Relaxed structures: Im-3m Mo(100) on P63/mmc Ru(0001)

3 cells of Mo(100) on 5 of Ru(0001), with [01-1] along [1-100]; the film is strained by +5.0% and +1.0% in the plane and −1.8% along its normal. The learned potential PET-MAD placed the film on the substrate, for up to three pairs of terminations. DFT then relaxed up to 6 Å on each side of the interface, with the rest of the substrate held and the rest of the film rigid, and the same atoms of each slab alone.

The interface (Mo24Ru30), relaxed in r2SCAN+rVV10:
54
Lattice="0 4.6751 0 -6.7479 -2.3375 0 0 0 38.4" pbc="T T F"
Ru -6.747 -0.78 7.593
Ru -4.048 -0.78 7.593
Ru -5.397 1.557 7.593
Ru -2.698 1.557 7.593
Ru -1.349 3.895 7.593
Ru -5.398 -1.558 9.645
Ru -4.049 0.779 9.645
Ru -1.349 0.779 9.645
Ru -2.699 3.117 9.645
Ru 0 3.117 9.645
Ru -4.049 -0.78 11.796
Ru -5.399 1.557 11.796
Ru -2.7 1.557 11.796
Ru -0.001 1.557 11.796
Ru -1.35 3.895 11.796
Ru -5.392 -1.568 13.941
Ru -6.731 0.769 13.935
Ru -4.059 0.772 13.942
Ru -1.352 0.778 13.93
Ru -2.718 3.106 13.936
Ru -6.731 -0.796 16.045
Ru -2.712 1.54 16.043
Ru -1.347 3.875 16.005
Ru -4.063 -0.77 16.095
Ru -5.382 1.568 16.098
Ru -1.352 0.747 18.107
Ru -2.62 3.09 18.123
Ru -0.073 3.091 18.123
Ru -5.428 -1.513 18.272
Ru -4.016 0.823 18.267
Mo -3.603 -0.7 20.277
Mo -5.8 1.626 20.273
Mo -1.332 1.867 20.328
Mo -5.833 -0.67 21.732
Mo -3.572 1.669 21.734
Mo -1.328 4.052 21.753
Mo -3.578 -0.656 23.313
Mo -5.826 1.682 23.313
Mo -1.329 1.675 23.323
Mo -5.826 -0.66 24.819
Mo -3.576 1.678 24.82
Mo -1.327 4.015 24.82
Mo -3.576 -0.657 26.393
Mo -5.825 1.68 26.393
Mo -1.327 1.68 26.393
Mo -5.823 -0.655 27.895
Mo -3.574 1.683 27.895
Mo -1.324 4.021 27.895
Mo -3.573 -0.656 29.526
Mo -5.823 1.682 29.526
Mo -1.324 1.682 29.526
Mo -5.819 -0.653 30.808
Mo -3.569 1.685 30.808
Mo -1.32 4.022 30.808

The strained slab of Im-3m Mo(100) alone (Mo24), relaxed in r2SCAN+rVV10:
24
Lattice="0 4.6751 0 -6.7479 -2.3375 0 0 0 24" pbc="T T F"
Mo -3.561 -0.688 6.808
Mo -5.821 1.649 6.808
Mo -1.318 1.656 6.809
Mo -5.818 -0.684 8.095
Mo -3.57 1.653 8.095
Mo -1.32 3.991 8.097
Mo -3.57 -0.685 9.73
Mo -5.819 1.652 9.73
Mo -1.32 1.653 9.73
Mo -5.819 -0.685 11.199
Mo -3.57 1.652 11.199
Mo -1.321 3.99 11.2
Mo -3.571 -0.684 12.787
Mo -5.82 1.653 12.787
Mo -1.321 1.653 12.787
Mo -5.818 -0.681 14.288
Mo -3.568 1.656 14.288
Mo -1.319 3.994 14.288
Mo -3.568 -0.683 15.919
Mo -5.818 1.655 15.919
Mo -1.319 1.655 15.919
Mo -5.813 -0.68 17.201
Mo -3.564 1.658 17.201
Mo -1.315 3.996 17.201
